Relaxed structures from a DFT study of an O vacancy holding one H in amorphous In2O3

They can include metastable forms and reference structures, such as a clean host or a free molecule. Learned potentials proposed many of the starting structures, and made any amorphous part.

A periodic cell (HIn72O107, charge +1), relaxed in r2SCAN:
180
Lattice="13.5936 0 0 0 13.5936 0 0 0 13.5936" pbc="T T T"
O 3.638 2.836 0.223
In 10.728 8.928 0.204
O 3.431 11.546 0.219
O 0.098 12.413 0.277
O 8.33 11.815 0.445
In 11.628 12.995 0.362
In 7.185 10.173 0.516
O 1.097 6.741 0.609
O 12.713 4.665 0.702
In 5.701 7.246 0.736
O 12.047 1.491 0.941
O 3.976 8.454 0.907
O 9.633 0.355 0.968
In 7.954 4.745 0.96
O 5.625 0.533 1.149
In 4.692 4.378 1.215
O 11.821 7.198 1.155
O 13.527 9.684 1.478
In 2.36 9.859 1.542
O 2.519 0.204 1.597
In 0.429 0.91 1.614
In 1.109 4.763 1.586
In 10.9 5.35 1.632
O 7.007 8.527 1.786
O 1.27 2.797 1.85
In 4.36 12.486 1.856
In 10.152 2.085 2.005
O 6.227 5.608 2.048
O 8.208 2.908 2.086
O 3.066 5.255 2.149
O 9.108 6.251 2.128
O 10.276 9.526 2.139
O 5.96 10.992 2.176
In 13.58 7.676 2.305
In 9.157 12.233 2.265
In 3.163 2.025 2.4
O 11.278 12.21 2.42
In 6.64 1.644 2.652
O 4.995 2.912 2.87
O 11.026 3.761 2.931
In 8.888 8.147 2.944
In 12.118 10.274 2.938
O 3.131 11.054 3.002
O 1.864 8.413 3.171
O 7.909 0.072 3.349
O 0.557 5.88 3.333
In 5.708 9.173 3.449
O 13.473 0.761 3.544
In 2.856 6.601 3.711
O 8.399 10.928 3.745
O 4.837 13.227 3.806
O 4.726 7.386 3.901
In 6.589 12.087 4.007
O 10.497 1.272 4.092
In 6.381 6.027 4.087
O 12.737 8.496 4.09
In 11.953 13.163 4.232
O 2.561 2.33 4.362
O 7.307 7.961 4.357
O 13.103 11.291 4.481
In 11.314 3.077 4.827
O 9.927 8.533 4.84
In 3.571 11.839 4.899
In 1.038 9.098 5.017
O 5.431 10.536 4.999
O 8.202 5.515 5.1
In 0.885 1.491 5.248
In 8.883 0.425 5.277
In 0.553 5.135 5.273
O 2.667 5.077 5.253
In 4.017 3.284 5.447
O 13.271 3.295 5.389
O 5.629 4.576 5.386
O 7.425 1.959 5.518
In 9.414 10.512 5.53
O 10.355 12.406 5.53
O 2.027 13.191 5.573
In 11.628 8.094 5.989
O 2.169 10.529 6.031
O 7.221 12.655 6.023
O 12.836 0.152 6.095
O 1.892 7.399 6.076
In 8.498 7.358 6.118
In 7.486 3.938 6.165
In 0.489 11.916 6.245
O 4.535 1.481 6.354
O 10.368 3.744 6.513
O 12.894 6.279 6.483
O 13.247 9.257 6.718
O 7.93 9.5 6.726
In 6.305 0.769 6.934
In 6.253 10.904 6.989
O 4.411 12.111 6.981
In 3.149 5.934 7.171
O 10.329 6.935 7.192
In 3.07 0.302 7.306
O 9.379 0.65 7.333
O 1.513 1.755 7.283
O 10.587 9.981 7.274
O 3.799 4.024 7.508
In 11.345 13.273 7.486
In 11.476 5.193 7.69
O 7.452 6.73 7.819
In 0.598 7.678 7.788
In 3.217 10.51 7.977
O 13.03 11.858 8.061
In 9.755 2.595 8.217
O 7.738 3.547 8.203
O 5.111 9.592 8.169
O 11.673 1.615 8.448
O 4.218 6.864 8.632
In 8.931 9.719 8.594
In 0.138 2.186 8.701
O 13.1 4.18 8.685
In 12.199 10.044 8.678
O 7.566 11.403 8.69
O 2.266 12.323 8.674
O 1.901 9.123 8.825
O 6.804 0.731 8.92
O 1.605 6.153 8.887
In 6.01 7.818 8.867
O 3.963 0.998 9.069
O 12.593 8.025 9.079
In 3.828 3.023 9.238
O 10.175 4.507 9.234
In 8.569 13.217 9.195
In 8.207 5.421 9.278
O 10.61 12.56 9.355
In 2.78 7.618 9.938
In 0.526 12.344 9.919
O 7.495 8.982 9.994
O 9.259 1.524 10.058
O 1.935 3.151 10.145
O 10.443 9.587 10.071
O 13.464 0.694 10.207
In 7.218 2.317 10.273
In 0.553 4.902 10.324
O 6.6 6.45 10.43
In 3.61 13.1 10.38
In 11.346 1.026 10.522
In 11.32 7.636 10.609
O 4.72 11.404 10.598
In 6.727 10.877 10.67
O 5.267 3.268 10.765
O 12.83 10.931 10.781
O 9.54 6.595 10.876
O 8.03 4.13 11.041
O 8.449 12.048 11.15
O 12.271 5.757 11.213
In 10.636 11.381 11.215
O 2.024 12.044 11.393
O 11.54 2.857 11.547
In 10.182 4.474 11.465
H 1.721 6.71 11.478
O 3.873 8.332 11.476
In 7.928 7.703 11.688
In 6.061 4.974 11.852
O 7.02 1.045 11.996
O 3.559 0.802 12.075
O 10.697 13.368 12.091
In 2.281 2.636 12.212
In 3.866 10.272 12.223
O 0.86 4.25 12.361
O 12.266 8.385 12.374
O 6.045 9.884 12.441
In 8.539 13.478 12.767
In 13.474 10.346 12.861
O 0.816 1.388 13.032
In 5.329 1.707 13.025
In 13.004 6.422 13.027
O 8.825 9.01 13.016
In 12.854 2.902 13.111
O 4.433 5.882 13.15
O 7.211 6.356 13.142
In 2.816 7.345 13.083
O 1.812 9.461 13.072
O 11.361 10.906 13.195
In 2.041 13.117 13.174
O 6.3 3.646 13.541
O 9.852 4.448 13.585

A periodic cell (HIn72O107, charge +1), relaxed in HSE06:
180
Lattice="13.5936 0 0 0 13.5936 0 0 0 13.5936" pbc="T T T"
O 3.647 2.849 0.183
In 10.747 8.934 0.208
O 3.433 11.559 0.211
O 0.092 12.417 0.274
In 11.632 12.991 0.364
In 7.218 10.163 0.541
O 8.324 11.822 0.468
O 1.102 6.725 0.609
O 12.728 4.648 0.698
In 5.706 7.245 0.741
O 12.053 1.488 0.938
In 7.96 4.756 0.931
O 3.983 8.463 0.874
O 9.634 0.359 0.966
O 5.635 0.494 1.107
In 4.697 4.376 1.181
O 11.838 7.173 1.157
O 13.521 9.671 1.501
O 2.522 0.225 1.591
In 0.435 0.936 1.619
In 1.111 4.758 1.595
In 10.908 5.335 1.613
In 2.35 9.839 1.553
O 7.02 8.517 1.794
O 1.297 2.802 1.878
In 4.355 12.468 1.852
In 10.167 2.075 2.005
O 8.233 2.903 2.021
O 6.232 5.6 2.038
O 3.074 5.237 2.141
O 9.122 6.22 2.141
O 10.299 9.474 2.151
O 5.96 10.976 2.19
In 13.587 7.666 2.305
In 9.142 12.271 2.279
In 3.175 2.025 2.416
O 11.256 12.202 2.413
In 6.667 1.642 2.535
O 5.023 2.879 2.771
O 11.022 3.753 2.922
In 8.908 8.107 2.943
In 12.115 10.268 2.939
O 3.092 11.061 2.983
O 1.875 8.377 3.189
O 0.566 5.871 3.332
O 7.879 0.098 3.354
O 13.477 0.732 3.54
In 5.757 9.165 3.471
In 2.887 6.575 3.692
O 8.399 10.978 3.759
O 4.802 13.188 3.796
O 4.746 7.381 3.875
In 6.57 12.099 4.013
O 10.486 1.274 4.088
In 6.378 6.012 4.076
O 12.757 8.481 4.089
In 11.93 13.164 4.225
O 2.588 2.319 4.383
O 7.328 7.94 4.351
O 13.023 11.3 4.492
In 11.329 3.065 4.81
O 9.927 8.545 4.845
In 3.546 11.817 4.882
In 1.047 9.031 5.043
O 5.433 10.53 4.994
O 8.156 5.519 5.135
In 0.894 1.466 5.235
In 8.868 0.426 5.284
O 13.289 3.276 5.335
O 5.605 4.54 5.346
In 0.554 5.115 5.257
O 2.656 5.106 5.276
In 3.976 3.288 5.526
In 9.41 10.516 5.531
O 10.327 12.419 5.528
O 7.449 1.963 5.583
O 2.012 13.168 5.585
In 11.638 8.059 5.955
O 2.128 10.516 6.005
O 7.178 12.675 6.029
O 12.816 0.144 6.085
In 8.503 7.365 6.122
In 7.439 3.94 6.17
O 1.905 7.415 6.157
In 0.455 11.904 6.216
O 4.527 1.491 6.42
O 10.428 3.721 6.507
O 12.921 6.251 6.483
O 13.221 9.222 6.708
O 7.922 9.527 6.727
In 6.31 0.79 6.951
In 6.234 10.91 6.99
O 4.369 12.074 6.954
O 10.351 6.899 7.124
In 3.118 5.947 7.216
In 3.058 0.27 7.316
O 9.379 0.649 7.334
O 1.496 1.723 7.274
O 10.549 10.003 7.29
O 3.772 4.043 7.546
In 11.335 13.283 7.484
In 11.489 5.175 7.675
O 7.487 6.787 7.848
In 0.577 7.681 7.821
In 3.189 10.49 7.941
O 13.022 11.844 8.043
In 9.746 2.602 8.199
O 7.759 3.59 8.187
O 5.098 9.603 8.174
O 11.656 1.619 8.443
O 4.218 6.887 8.643
In 8.907 9.753 8.602
In 0.117 2.17 8.673
O 13.111 4.163 8.688
In 12.165 10.049 8.656
O 7.545 11.426 8.702
O 2.266 12.291 8.684
O 1.899 9.117 8.821
O 6.821 0.77 8.925
O 1.595 6.173 8.93
In 6.012 7.834 8.876
O 3.928 0.967 9.085
O 12.567 8.05 9.079
In 3.84 2.99 9.248
O 10.183 4.52 9.218
In 8.567 13.232 9.195
In 8.22 5.436 9.273
O 10.602 12.579 9.351
In 2.787 7.643 9.946
In 0.511 12.349 9.903
O 9.263 1.537 10.04
O 7.488 9.004 10.008
O 10.432 9.608 10.071
O 13.438 0.694 10.174
O 1.968 3.156 10.158
In 7.241 2.328 10.3
In 0.559 4.88 10.321
O 6.618 6.463 10.43
In 3.589 13.076 10.402
In 11.333 1.039 10.517
In 11.332 7.661 10.628
O 5.302 3.288 10.727
In 6.738 10.892 10.693
O 4.748 11.435 10.698
O 12.828 10.941 10.777
O 9.558 6.617 10.865
O 8.049 4.148 11.025
O 12.294 5.78 11.213
In 10.66 11.397 11.204
O 8.454 12.06 11.152
In 10.192 4.493 11.445
O 1.975 12.105 11.393
H 1.744 6.724 11.501
O 3.858 8.354 11.488
O 11.521 2.858 11.556
In 7.947 7.709 11.687
In 6.071 4.987 11.839
O 7.046 1.068 12.022
O 3.558 0.805 12.073
O 10.704 13.372 12.092
In 2.277 2.632 12.209
O 0.845 4.232 12.337
In 3.942 10.248 12.294
O 12.268 8.383 12.391
O 6.092 9.877 12.466
In 8.544 13.467 12.771
In 13.481 10.364 12.864
O 0.815 1.404 13.047
In 5.318 1.696 13.012
In 13.011 6.416 13.032
O 8.843 8.984 13.039
In 12.85 2.899 13.097
O 4.445 5.897 13.149
O 7.205 6.372 13.134
In 2.817 7.343 13.079
O 1.799 9.473 13.105
O 11.371 10.907 13.186
In 2.037 13.125 13.183
O 6.305 3.656 13.513
O 9.854 4.508 13.551

A periodic cell (HIn72O107, charge +1), relaxed in r2SCAN:
180
Lattice="13.5936 0 0 0 13.5936 0 0 0 13.5936" pbc="T T T"
O 6.261 3.688 0.028
O 9.791 4.37 0.065
In 10.876 8.918 0.226
O 3.511 11.531 0.189
O 3.64 2.858 0.271
O 0.103 12.383 0.312
O 8.268 11.892 0.435
In 11.629 12.979 0.365
O 1.092 6.688 0.5
In 7.371 10.112 0.499
O 12.714 4.603 0.675
O 4.089 8.609 0.692
In 5.716 7.259 0.766
O 9.625 0.387 0.98
O 12.051 1.464 0.957
In 7.92 4.745 1.038
O 11.786 7.083 1.06
O 5.535 0.669 1.2
In 4.629 4.426 1.283
O 12.996 9.561 1.287
In 2.518 9.91 1.505
O 2.506 0.148 1.595
In 0.424 0.911 1.636
In 1.094 4.758 1.63
In 10.897 5.3 1.639
O 1.311 2.786 1.799
O 7.025 8.53 1.798
In 4.433 12.499 1.832
In 10.151 2.095 2.042
O 6.194 5.623 2.096
O 10.117 9.528 2.096
O 8.199 2.923 2.16
O 3.028 5.38 2.182
O 9.104 6.187 2.198
In 13.503 7.685 2.195
O 6.045 11.036 2.153
In 9.093 12.302 2.264
In 3.188 1.962 2.367
O 11.22 12.223 2.438
In 6.611 1.706 2.703
O 1.741 8.537 2.943
In 11.933 10.254 2.948
O 4.947 2.964 3.029
O 11.069 3.746 2.954
In 8.867 8.089 2.953
O 3.252 11.046 3.01
O 0.485 5.91 3.289
O 7.891 0.15 3.389
In 5.734 9.267 3.436
O 13.458 0.773 3.566
O 4.667 7.499 3.737
In 2.755 6.741 3.762
O 8.393 11.014 3.777
O 4.837 13.269 3.783
O 12.611 8.487 4.004
In 6.589 12.149 4.048
In 6.291 6.115 4.112
O 10.493 1.327 4.151
In 11.924 13.183 4.229
O 2.519 2.284 4.307
O 7.265 7.996 4.377
O 13.135 11.229 4.43
O 9.881 8.535 4.841
In 0.886 9.252 4.825
In 11.362 3.135 4.874
In 3.57 11.896 4.904
O 5.45 10.588 5.017
O 8.091 5.525 5.135
In 8.851 0.515 5.313
In 0.864 1.53 5.289
In 4.071 3.183 5.293
O 2.727 5.028 5.253
In 0.617 5.243 5.291
O 13.33 3.372 5.413
O 5.447 4.798 5.514
In 9.412 10.543 5.529
O 10.342 12.453 5.546
O 7.345 2.065 5.593
O 1.674 7.417 5.573
O 1.997 13.213 5.588
In 11.585 8.083 5.975
O 2.133 10.533 5.961
O 12.832 0.149 6.081
In 8.457 7.372 6.136
O 7.202 12.729 6.061
O 4.461 1.347 6.22
In 0.469 11.926 6.235
In 7.295 4.051 6.293
O 12.808 6.27 6.459
O 10.472 3.827 6.575
O 13.231 9.232 6.682
O 7.917 9.527 6.72
In 6.232 0.815 6.965
In 6.247 10.944 7.011
O 4.37 12.089 6.976
In 3.547 5.663 7.076
O 10.618 9.999 7.232
In 3.012 0.284 7.342
O 9.4 0.721 7.339
O 10.271 6.996 7.258
O 1.456 1.757 7.364
O 4.158 3.771 7.534
In 11.363 13.33 7.491
In 0.672 7.603 7.563
In 11.493 5.282 7.798
O 7.377 6.698 7.804
In 3.177 10.456 7.901
O 13.018 11.844 8.05
In 9.758 2.668 8.213
O 1.74 5.926 8.206
O 5.115 9.662 8.245
O 7.722 3.607 8.274
O 11.699 1.706 8.448
O 4.268 6.866 8.541
In 8.97 9.736 8.548
In 12.285 9.955 8.625
O 1.927 8.973 8.669
O 7.603 11.439 8.672
O 2.263 12.257 8.689
In 0.138 2.317 8.82
O 6.81 0.779 8.923
In 6.011 7.86 8.884
O 12.635 7.891 9.024
O 4.038 0.861 9.066
O 13.075 4.332 9.152
In 8.576 13.263 9.171
In 3.958 2.88 9.303
O 10.156 4.538 9.282
In 8.202 5.502 9.327
O 10.63 12.657 9.362
In 2.715 7.431 9.823
O 7.546 8.993 9.939
In 0.5 12.379 9.902
O 10.495 9.617 9.996
O 9.254 1.571 10.053
O 13.449 0.73 10.226
O 2.069 3.099 10.156
In 1.178 5.054 10.22
In 7.237 2.338 10.294
In 3.61 13.017 10.433
In 11.331 1.046 10.51
H 12.316 4.985 10.544
O 6.546 6.496 10.476
In 11.24 7.645 10.526
In 6.801 10.873 10.649
O 12.856 10.904 10.744
O 9.439 6.656 10.837
O 4.831 11.43 10.836
O 5.285 3.214 10.898
O 7.969 4.166 11.08
O 8.484 12.067 11.129
O 11.938 5.605 11.24
In 10.667 11.401 11.164
O 3.691 8.295 11.421
O 1.961 12.086 11.393
O 11.432 2.82 11.616
In 10.032 4.4 11.555
In 7.87 7.781 11.73
In 6.047 5.009 11.908
O 7.054 1.085 12.027
O 3.562 0.815 12.084
O 10.709 13.386 12.094
In 2.272 2.632 12.27
O 0.831 4.26 12.28
O 12.277 8.233 12.266
In 4.093 10.112 12.348
O 6.252 9.64 12.395
In 8.584 13.513 12.74
In 13.468 10.361 12.834
In 13.004 6.287 12.938
O 0.808 1.366 13.036
In 5.335 1.767 13
O 8.952 8.998 13.014
In 12.847 2.858 13.081
In 2.799 7.356 13.087
O 11.348 10.923 13.114
O 4.413 5.913 13.197
O 7.22 6.368 13.182
O 1.745 9.45 13.188
In 2.042 13.093 13.184

A periodic cell (HIn72O107, charge +1), relaxed in HSE06:
180
Lattice="13.5936 0 0 0 13.5936 0 0 0 13.5936" pbc="T T T"
O 6.261 3.7 -0.001
O 9.785 4.436 0.022
In 10.871 8.921 0.233
O 3.508 11.536 0.193
O 3.648 2.867 0.253
O 0.093 12.388 0.3
In 11.632 12.985 0.368
O 1.086 6.683 0.476
In 7.376 10.104 0.517
O 8.261 11.884 0.462
O 12.722 4.6 0.67
O 4.087 8.6 0.7
In 5.721 7.256 0.761
O 9.636 0.377 0.983
O 12.059 1.466 0.958
In 7.921 4.751 1.01
O 11.79 7.07 1.075
O 5.576 0.609 1.158
In 4.632 4.428 1.265
O 12.957 9.551 1.289
In 2.533 9.904 1.515
O 2.509 0.187 1.594
In 1.107 4.776 1.615
In 10.893 5.286 1.621
In 0.43 0.96 1.65
O 7.027 8.52 1.8
In 4.425 12.492 1.839
O 1.328 2.816 1.857
In 10.157 2.074 2.051
O 8.215 2.909 2.097
O 6.197 5.624 2.084
O 10.118 9.493 2.109
O 3.038 5.392 2.178
O 9.108 6.166 2.196
In 13.507 7.69 2.186
O 6.022 11.01 2.175
In 9.092 12.312 2.276
In 3.189 1.98 2.397
O 11.213 12.214 2.441
In 6.63 1.692 2.616
O 4.973 2.932 2.93
O 11.049 3.738 2.944
O 1.738 8.535 2.947
In 11.92 10.245 2.948
In 8.874 8.056 2.952
O 3.186 11.093 2.999
O 0.503 5.918 3.276
O 7.878 0.155 3.387
In 5.772 9.242 3.461
O 13.478 0.752 3.574
In 2.768 6.749 3.762
O 4.683 7.488 3.777
O 8.394 11.042 3.789
O 4.824 13.242 3.786
O 12.612 8.479 3.99
In 6.578 12.147 4.046
O 10.508 1.316 4.142
In 6.297 6.087 4.108
In 11.932 13.17 4.225
O 2.564 2.274 4.353
O 7.28 7.972 4.369
O 13.107 11.22 4.435
In 11.392 3.118 4.848
O 9.878 8.547 4.843
In 0.871 9.235 4.828
In 3.555 11.88 4.897
O 5.448 10.579 5.008
O 8.097 5.548 5.147
In 8.87 0.485 5.307
In 0.881 1.519 5.292
O 2.738 5.058 5.282
In 0.623 5.25 5.267
In 4.054 3.192 5.387
O 13.357 3.37 5.358
O 5.52 4.678 5.438
In 9.403 10.543 5.534
O 10.343 12.445 5.532
O 7.411 2.032 5.619
O 1.662 7.416 5.572
O 1.999 13.203 5.609
In 11.585 8.037 5.933
O 2.099 10.527 5.954
O 12.824 0.136 6.077
In 8.461 7.385 6.142
O 7.188 12.72 6.058
In 7.359 4.016 6.239
In 0.458 11.926 6.222
O 4.487 1.369 6.309
O 12.819 6.242 6.452
O 10.515 3.783 6.558
O 13.184 9.205 6.66
O 7.908 9.547 6.722
In 6.278 0.817 6.962
In 6.227 10.938 7.006
O 4.341 12.058 6.958
In 3.448 5.702 7.136
O 10.292 6.957 7.198
O 9.413 0.701 7.338
O 10.566 10.022 7.256
In 3.02 0.261 7.357
O 1.444 1.728 7.371
O 4.092 3.822 7.549
In 11.367 13.335 7.497
In 0.639 7.619 7.571
In 11.497 5.253 7.772
O 7.409 6.764 7.834
In 3.161 10.446 7.89
O 13.019 11.828 8.043
In 9.761 2.658 8.201
O 7.76 3.634 8.228
O 1.685 5.96 8.237
O 5.098 9.646 8.218
O 11.696 1.699 8.454
O 4.241 6.877 8.576
In 8.932 9.766 8.565
In 12.236 9.965 8.594
O 1.925 8.962 8.653
O 7.576 11.457 8.686
O 2.266 12.237 8.706
In 0.132 2.303 8.818
O 6.832 0.807 8.922
In 5.995 7.862 8.893
O 12.614 7.933 9.027
O 4.007 0.855 9.09
O 13.097 4.308 9.157
In 8.579 13.267 9.175
In 3.978 2.87 9.294
O 10.169 4.538 9.257
In 8.211 5.503 9.304
O 10.629 12.666 9.365
In 2.68 7.451 9.854
In 0.498 12.371 9.903
O 9.262 1.575 10.036
O 7.518 9.016 9.959
O 10.475 9.639 9.998
O 13.436 0.719 10.211
O 2.116 3.119 10.175
In 1.182 5.041 10.247
In 7.259 2.336 10.316
In 11.326 1.047 10.512
H 12.325 4.998 10.547
O 6.557 6.498 10.47
In 11.239 7.67 10.526
In 3.602 13.017 10.455
In 6.801 10.893 10.673
O 9.447 6.673 10.796
O 12.856 10.922 10.767
O 5.322 3.231 10.854
O 4.837 11.447 10.853
O 7.99 4.175 11.05
O 8.484 12.078 11.133
O 11.944 5.612 11.235
In 10.687 11.413 11.163
O 3.642 8.345 11.441
O 1.947 12.135 11.405
In 10.044 4.405 11.526
O 11.422 2.812 11.626
In 7.893 7.773 11.716
In 6.054 5.015 11.891
O 3.571 0.818 12.095
O 7.077 1.102 12.053
O 10.707 13.388 12.1
In 2.282 2.627 12.271
O 0.829 4.226 12.284
O 12.238 8.216 12.278
O 6.25 9.686 12.42
In 4.12 10.13 12.368
In 8.581 13.493 12.756
In 12.979 6.296 12.948
In 13.461 10.391 12.861
In 5.335 1.758 13.005
O 8.943 8.974 13.031
O 0.817 1.386 13.066
In 12.849 2.864 13.069
In 2.798 7.369 13.094
O 11.338 10.925 13.116
O 4.418 5.93 13.19
O 7.211 6.379 13.164
O 1.709 9.46 13.239
In 2.037 13.104 13.204

A periodic cell (HIn72O107, charge +1), relaxed in r2SCAN:
180
Lattice="13.5936 0 0 0 13.5936 0 0 0 13.5936" pbc="T T T"
O 9.844 4.408 0.016
In 10.637 8.965 0.175
O 0.085 12.335 0.204
O 3.671 2.832 0.251
O 3.442 11.541 0.253
In 11.663 13.008 0.354
O 1.004 6.811 0.505
In 7.073 10.221 0.468
O 8.16 11.904 0.465
In 5.795 7.276 0.637
O 12.661 4.66 0.716
O 9.654 0.355 0.94
O 12.064 1.502 0.961
In 7.943 4.728 0.952
In 4.701 4.41 1.163
O 11.751 7.219 1.241
O 4.027 8.384 1.161
O 5.388 0.766 1.441
In 1.087 4.767 1.438
O 13.505 9.684 1.5
O 2.459 0.181 1.634
In 2.306 9.923 1.584
In 0.463 1.07 1.685
In 10.856 5.34 1.682
O 3.042 5.524 1.7
O 6.99 8.575 1.772
In 4.313 12.493 1.924
In 10.118 2.078 2.027
O 1.424 2.874 1.961
O 6.183 5.658 2.031
O 8.169 2.915 2.119
O 9.057 6.267 2.113
O 10.251 9.58 2.111
O 5.901 11.001 2.178
In 9.159 12.222 2.225
In 13.559 7.687 2.332
In 3.314 1.95 2.381
O 11.275 12.222 2.411
In 8.87 8.191 2.906
In 6.633 1.756 2.957
O 11.005 3.747 2.954
In 12.104 10.272 2.963
O 3.106 11.075 3.046
O 4.982 3.113 3.056
O 1.859 8.447 3.201
O 7.916 0.068 3.339
O 0.626 5.891 3.251
In 2.902 6.634 3.408
In 5.629 9.143 3.412
O 13.421 0.835 3.571
O 8.407 10.925 3.726
O 4.848 13.213 3.895
In 6.602 12.059 3.984
O 10.488 1.297 4.112
In 6.347 6.028 4.072
O 4.669 7.387 4.132
O 12.795 8.506 4.133
In 11.926 13.183 4.232
O 7.293 7.939 4.323
O 2.655 2.099 4.351
O 13.005 11.326 4.514
In 11.429 3.076 4.836
O 9.965 8.547 4.76
O 2.794 5.087 4.88
In 3.578 11.818 4.947
O 8.127 5.415 5.019
O 5.438 10.506 4.99
In 1.132 8.933 5.163
In 8.868 0.439 5.254
In 0.897 1.489 5.262
O 7.28 1.99 5.341
O 13.399 3.365 5.328
In 0.713 5.225 5.281
In 3.983 3.265 5.357
In 9.461 10.487 5.498
O 10.326 12.413 5.548
O 5.465 4.825 5.636
O 2.04 13.162 5.617
In 8.532 7.308 6.017
In 11.679 8.046 5.955
O 2.19 10.499 6.05
O 7.228 12.652 5.999
O 12.823 0.16 6.093
In 7.377 3.949 6.194
O 1.937 7.213 6.218
In 0.487 11.893 6.223
O 4.555 1.63 6.526
O 10.474 3.696 6.537
O 12.987 6.257 6.525
In 3.717 6.012 6.634
O 7.979 9.466 6.712
O 13.315 9.124 6.792
In 6.281 0.714 6.907
O 10.325 6.844 6.967
In 6.302 10.87 6.955
O 4.473 12.143 7.003
O 10.656 9.933 7.231
In 3.077 0.315 7.338
O 9.313 0.673 7.301
O 1.495 1.702 7.295
O 3.38 4.091 7.351
In 11.323 13.243 7.463
In 11.515 5.162 7.735
O 7.513 6.611 7.728
In 0.639 7.545 7.988
In 3.298 10.554 8.009
O 13.07 11.883 8.065
In 9.757 2.559 8.21
O 7.705 3.483 8.17
O 5.183 9.556 8.15
O 4.391 6.738 8.433
O 11.656 1.537 8.47
In 8.993 9.758 8.57
In 0.145 2.119 8.728
O 13.131 4.08 8.733
In 6.153 7.793 8.746
O 2.132 9.05 8.74
In 12.25 10.072 8.657
O 7.563 11.381 8.666
O 2.306 12.335 8.714
O 6.751 0.678 8.908
H 11.806 6.487 8.961
O 3.884 1.072 9.124
In 3.732 3.127 9.09
In 8.538 13.194 9.186
O 10.136 4.385 9.258
In 8.236 5.362 9.266
O 10.552 12.47 9.286
O 1.509 6.284 9.509
O 13.061 8.412 9.489
In 3.073 7.574 9.79
In 0.565 12.34 9.948
O 7.545 8.972 9.959
O 10.483 9.551 10.032
O 9.213 1.468 10.068
In 7.145 2.286 10.241
O 1.922 3.106 10.196
O 13.47 0.673 10.263
In 0.459 4.772 10.443
O 6.639 6.462 10.376
In 3.657 13.134 10.407
In 11.334 1.006 10.523
In 11.44 7.55 10.454
O 4.673 11.35 10.499
O 5.238 3.357 10.59
In 6.69 10.823 10.64
O 9.587 6.56 10.848
O 12.821 11.043 10.867
O 8 4.084 11.03
O 8.414 12.01 11.142
In 10.639 11.352 11.192
O 12.236 5.645 11.344
O 2.099 12 11.423
O 11.543 2.827 11.547
In 10.175 4.455 11.477
In 8.004 7.676 11.631
O 3.652 8.238 11.592
In 6.078 4.96 11.78
O 6.974 1.022 12.019
In 3.696 10.306 12.146
O 10.69 13.349 12.072
O 3.6 0.759 12.158
In 2.332 2.588 12.218
O 12.14 8.385 12.371
O 5.903 9.863 12.412
O 0.952 4.223 12.5
In 8.564 13.478 12.721
In 13.423 10.328 12.866
O 8.72 9.052 13.003
O 0.836 1.398 13.1
In 5.363 1.676 13.14
In 12.838 2.901 13.11
O 4.517 5.923 13.051
O 7.276 6.323 13.093
In 12.822 6.487 13.099
O 1.81 9.472 13.149
O 11.286 10.921 13.204
In 2.008 13.088 13.219
In 2.875 7.313 13.329
O 6.297 3.654 13.518
